Relaxed structures from a DFT study of SiI adsorbed on Mo(110) precovered with 16.9 Si per nm²

They can include metastable forms and reference structures, such as a clean host or a free molecule. Learned potentials proposed many of the starting structures, and made any amorphous part.

A slab (IMo64Si20), relaxed in rev-vdW-DF2 with the first 32 atoms held:
85
Lattice="10.9074 0 0 -3.6358 10.2836 0 0 0 25" pbc="T T F"
Mo 0 0 6
Mo 2.727 0 6
Mo 5.454 0 6
Mo 8.181 0 6
Mo -0.909 2.571 6
Mo 1.818 2.571 6
Mo 4.545 2.571 6
Mo 7.272 2.571 6
Mo -1.818 5.142 6
Mo 0.909 5.142 6
Mo 3.636 5.142 6
Mo 6.363 5.142 6
Mo -2.727 7.713 6
Mo 0 7.713 6
Mo 2.727 7.713 6
Mo 5.454 7.713 6
Mo 0.909 1.285 8.226
Mo 3.636 1.285 8.226
Mo 6.363 1.285 8.226
Mo 9.089 1.285 8.226
Mo 0 3.856 8.226
Mo 2.727 3.856 8.226
Mo 5.454 3.856 8.226
Mo 8.181 3.856 8.226
Mo -0.909 6.427 8.226
Mo 1.818 6.427 8.226
Mo 4.545 6.427 8.226
Mo 7.272 6.427 8.226
Mo -1.818 8.998 8.226
Mo 0.909 8.998 8.226
Mo 3.636 8.998 8.226
Mo 6.363 8.998 8.226
Mo -0.894 2.567 10.43
Mo 7.29 2.558 10.41
Mo 0.921 5.15 10.446
Mo -1.812 5.151 10.433
Mo 2.724 7.699 10.446
Mo 1.811 10.275 10.433
Mo 4.553 10.271 10.43
Mo 2.727 0.006 10.496
Mo 10.904 0.003 10.454
Mo 1.83 2.566 10.456
Mo 4.541 2.557 10.46
Mo 3.643 5.137 10.454
Mo 6.375 5.15 10.46
Mo -0.001 7.714 10.458
Mo 5.463 7.703 10.456
Mo 8.175 7.71 10.496
Mo 6.397 1.23 12.633
Mo 5.558 3.783 12.624
Mo 8.244 3.842 12.633
Mo 0.028 3.861 12.609
Mo 3.641 8.971 12.609
Mo 0.903 1.307 12.673
Mo 9.077 1.294 12.686
Mo 2.765 3.843 12.676
Mo -0.918 6.443 12.665
Mo 1.839 6.412 12.731
Mo 4.571 6.396 12.676
Mo -1.86 9.028 12.709
Mo 0.891 9.001 12.665
Mo 6.34 8.996 12.673
Mo 3.676 1.276 12.759
Mo 7.293 6.393 12.76
Si 7.098 2.693 14.678
Si 4.213 3.152 14.739
Si 5.704 5.261 14.739
Si 0.261 5.438 14.731
Si 3.281 5.393 14.745
Si -0.42 8.01 14.652
Si 2.232 8.225 14.731
Si 7.764 0.226 14.772
Si 5.241 0.261 14.763
Si 10.367 0.382 14.799
Si 2.089 0.582 14.838
Si 9.647 2.889 14.772
Si 1.291 2.998 14.751
Si 8.773 5.255 14.763
Si 4.875 8.067 14.751
Si 7.419 8.12 14.838
Si 1.785 6.451 16.192
Si 3.841 1.425 16.33
Si 7.209 6.187 16.33
Si -1.8 8.985 16.359
I 1.647 6.548 18.658

A slab (IMo64Si20), relaxed in rev-vdW-DF2 with the first 32 atoms held:
85
Lattice="10.9074 0 0 -3.6358 10.2836 0 0 0 25" pbc="T T F"
Mo 0 0 6
Mo 2.727 0 6
Mo 5.454 0 6
Mo 8.181 0 6
Mo -0.909 2.571 6
Mo 1.818 2.571 6
Mo 4.545 2.571 6
Mo 7.272 2.571 6
Mo -1.818 5.142 6
Mo 0.909 5.142 6
Mo 3.636 5.142 6
Mo 6.363 5.142 6
Mo -2.727 7.713 6
Mo 0 7.713 6
Mo 2.727 7.713 6
Mo 5.454 7.713 6
Mo 0.909 1.285 8.226
Mo 3.636 1.285 8.226
Mo 6.363 1.285 8.226
Mo 9.089 1.285 8.226
Mo 0 3.856 8.226
Mo 2.727 3.856 8.226
Mo 5.454 3.856 8.226
Mo 8.181 3.856 8.226
Mo -0.909 6.427 8.226
Mo 1.818 6.427 8.226
Mo 4.545 6.427 8.226
Mo 7.272 6.427 8.226
Mo -1.818 8.998 8.226
Mo 0.909 8.998 8.226
Mo 3.636 8.998 8.226
Mo 6.363 8.998 8.226
Mo 8.181 -0.001 10.437
Mo -0.904 2.568 10.412
Mo 1.838 2.558 10.422
Mo 4.556 2.565 10.442
Mo 7.263 2.575 10.437
Mo 0.924 5.138 10.42
Mo 3.648 5.137 10.443
Mo -1.814 5.151 10.448
Mo 2.73 7.72 10.445
Mo 5.453 0.013 10.452
Mo 6.38 5.159 10.484
Mo -0.001 7.711 10.464
Mo 5.46 7.706 10.465
Mo 8.18 7.705 10.532
Mo -0.92 10.248 10.471
Mo -3.626 10.27 10.454
Mo 3.611 1.244 12.639
Mo 0.866 1.286 12.612
Mo 9.087 1.288 12.645
Mo 0.072 3.85 12.606
Mo 8.261 3.816 12.617
Mo 1.847 6.378 12.648
Mo 6.362 8.983 12.636
Mo 6.386 1.295 12.722
Mo 2.742 3.832 12.673
Mo 5.45 3.867 12.673
Mo -0.889 6.403 12.687
Mo 4.531 6.467 12.664
Mo 0.955 8.956 12.669
Mo 3.64 9.015 12.674
Mo 7.304 6.376 12.823
Mo -1.788 8.969 12.836
Si 4.236 2.693 14.649
Si 5.027 0.211 14.651
Si 10.423 0.349 14.727
Si 9.775 2.819 14.684
Si 6.898 3.229 14.661
Si 7.877 0.341 14.776
Si 2.105 0.779 14.756
Si 1.328 3.111 14.805
Si 8.844 5.145 14.759
Si 2.997 5.385 14.806
Si 5.442 5.495 14.809
Si 2.374 7.847 14.752
Si -0.142 7.922 14.767
Si 4.882 8.203 14.828
Si 7.436 8.159 14.838
Si 0.337 5.537 14.876
Si -1.696 9.158 16.134
Si 7.222 6.163 16.205
Si 6.917 1.734 16.477
Si 4.541 1.389 16.704
I 8.35 2.458 18.384

A slab (IMo64Si20), relaxed in rev-vdW-DF2 with the first 32 atoms held:
85
Lattice="10.9074 0 0 -3.6358 10.2836 0 0 0 25" pbc="T T F"
Mo 0 0 6
Mo 2.727 0 6
Mo 5.454 0 6
Mo 8.181 0 6
Mo -0.909 2.571 6
Mo 1.818 2.571 6
Mo 4.545 2.571 6
Mo 7.272 2.571 6
Mo -1.818 5.142 6
Mo 0.909 5.142 6
Mo 3.636 5.142 6
Mo 6.363 5.142 6
Mo -2.727 7.713 6
Mo 0 7.713 6
Mo 2.727 7.713 6
Mo 5.454 7.713 6
Mo 0.909 1.285 8.226
Mo 3.636 1.285 8.226
Mo 6.363 1.285 8.226
Mo 9.089 1.285 8.226
Mo 0 3.856 8.226
Mo 2.727 3.856 8.226
Mo 5.454 3.856 8.226
Mo 8.181 3.856 8.226
Mo -0.909 6.427 8.226
Mo 1.818 6.427 8.226
Mo 4.545 6.427 8.226
Mo 7.272 6.427 8.226
Mo -1.818 8.998 8.226
Mo 0.909 8.998 8.226
Mo 3.636 8.998 8.226
Mo 6.363 8.998 8.226
Mo -0.9 2.561 10.432
Mo 1.81 2.572 10.447
Mo 4.546 2.572 10.427
Mo 7.277 2.555 10.429
Mo 3.644 5.133 10.431
Mo 0.917 5.158 10.443
Mo 2.738 7.706 10.432
Mo 1.829 10.273 10.416
Mo 4.562 10.271 10.432
Mo 9.083 5.147 10.454
Mo 6.368 5.154 10.487
Mo -0.009 7.731 10.451
Mo 5.469 7.706 10.475
Mo 8.175 7.713 10.531
Mo -3.631 10.275 10.479
Mo -0.922 10.282 10.483
Mo 6.378 1.246 12.612
Mo 3.664 1.279 12.638
Mo 2.74 3.847 12.63
Mo 5.497 3.777 12.642
Mo 8.223 3.838 12.642
Mo 0.008 3.862 12.639
Mo 1.813 6.427 12.641
Mo 0.931 9.014 12.626
Mo 0.92 1.288 12.686
Mo 9.095 1.318 12.679
Mo -0.885 6.413 12.66
Mo 4.518 6.401 12.678
Mo 3.623 8.986 12.661
Mo 6.358 9.01 12.678
Mo 7.308 6.37 12.835
Mo -1.794 8.976 12.807
Si 7.893 0.168 14.702
Si 7.104 2.588 14.702
Si 1.284 2.99 14.735
Si 5.683 5.2 14.697
Si 8.946 5.24 14.743
Si -0.12 7.871 14.662
Si 5.105 7.881 14.656
Si 10.403 0.445 14.848
Si 2.281 0.634 14.797
Si 9.613 2.895 14.82
Si 0.519 5.446 14.765
Si 3.046 5.692 14.815
Si 7.531 8.2 14.846
Si 5.06 0.884 14.854
Si 3.926 3.48 14.855
Si 2.151 8.932 14.882
Si 7.233 6.202 16.171
Si -1.602 8.991 16.215
Si 3.405 7.519 16.251
Si 3.663 1.816 16.544
I 3.439 7.631 18.698

A slab (IMo64Si20), relaxed in rev-vdW-DF2 with the first 32 atoms held:
85
Lattice="10.9074 0 0 -3.6358 10.2836 0 0 0 25" pbc="T T F"
Mo 0 0 6
Mo 2.727 0 6
Mo 5.454 0 6
Mo 8.181 0 6
Mo -0.909 2.571 6
Mo 1.818 2.571 6
Mo 4.545 2.571 6
Mo 7.272 2.571 6
Mo -1.818 5.142 6
Mo 0.909 5.142 6
Mo 3.636 5.142 6
Mo 6.363 5.142 6
Mo -2.727 7.713 6
Mo 0 7.713 6
Mo 2.727 7.713 6
Mo 5.454 7.713 6
Mo 0.909 1.285 8.226
Mo 3.636 1.285 8.226
Mo 6.363 1.285 8.226
Mo 9.089 1.285 8.226
Mo 0 3.856 8.226
Mo 2.727 3.856 8.226
Mo 5.454 3.856 8.226
Mo 8.181 3.856 8.226
Mo -0.909 6.427 8.226
Mo 1.818 6.427 8.226
Mo 4.545 6.427 8.226
Mo 7.272 6.427 8.226
Mo -1.818 8.998 8.226
Mo 0.909 8.998 8.226
Mo 3.636 8.998 8.226
Mo 6.363 8.998 8.226
Mo 5.452 0.003 10.435
Mo -0.899 2.56 10.433
Mo 1.826 2.56 10.443
Mo 7.279 2.566 10.431
Mo 0.911 5.143 10.435
Mo 3.639 5.14 10.43
Mo 9.086 5.143 10.435
Mo 2.727 7.71 10.435
Mo 5.467 7.709 10.443
Mo 4.558 10.278 10.433
Mo 4.542 2.555 10.456
Mo 6.377 5.15 10.456
Mo -2.726 7.716 10.52
Mo -0.005 7.716 10.456
Mo -3.624 10.275 10.474
Mo -0.911 10.282 10.52
Mo 6.39 1.275 12.639
Mo 5.471 3.844 12.636
Mo 8.199 3.834 12.639
Mo 0.02 3.858 12.602
Mo 2.725 3.857 12.649
Mo 4.542 6.429 12.65
Mo 3.641 8.979 12.602
Mo 0.933 1.294 12.668
Mo 3.69 1.277 12.744
Mo 9.092 1.284 12.697
Mo -0.893 6.402 12.68
Mo 1.823 6.423 12.678
Mo 7.297 6.38 12.743
Mo 0.938 8.991 12.68
Mo 6.362 8.973 12.668
Mo -1.765 8.961 12.81
Si 7.637 0.224 14.683
Si 10.694 0.151 14.665
Si 6.865 2.858 14.695
Si 9.606 3.011 14.683
Si 1.276 3.089 14.742
Si 4.055 3.23 14.75
Si 5.579 5.385 14.749
Si 4.784 8.052 14.743
Si 5.223 0.243 14.77
Si 8.78 5.28 14.77
Si 0.376 5.502 14.842
Si 3.039 5.562 14.782
Si -0.258 7.895 14.756
Si 2.209 8.093 14.841
Si 2.188 0.721 14.856
Si 7.32 7.98 14.857
Si 9.192 1.214 16.123
Si -1.885 9.045 16.189
Si 3.908 1.493 16.38
Si 7.165 6.103 16.381
I 9.156 1.239 18.595
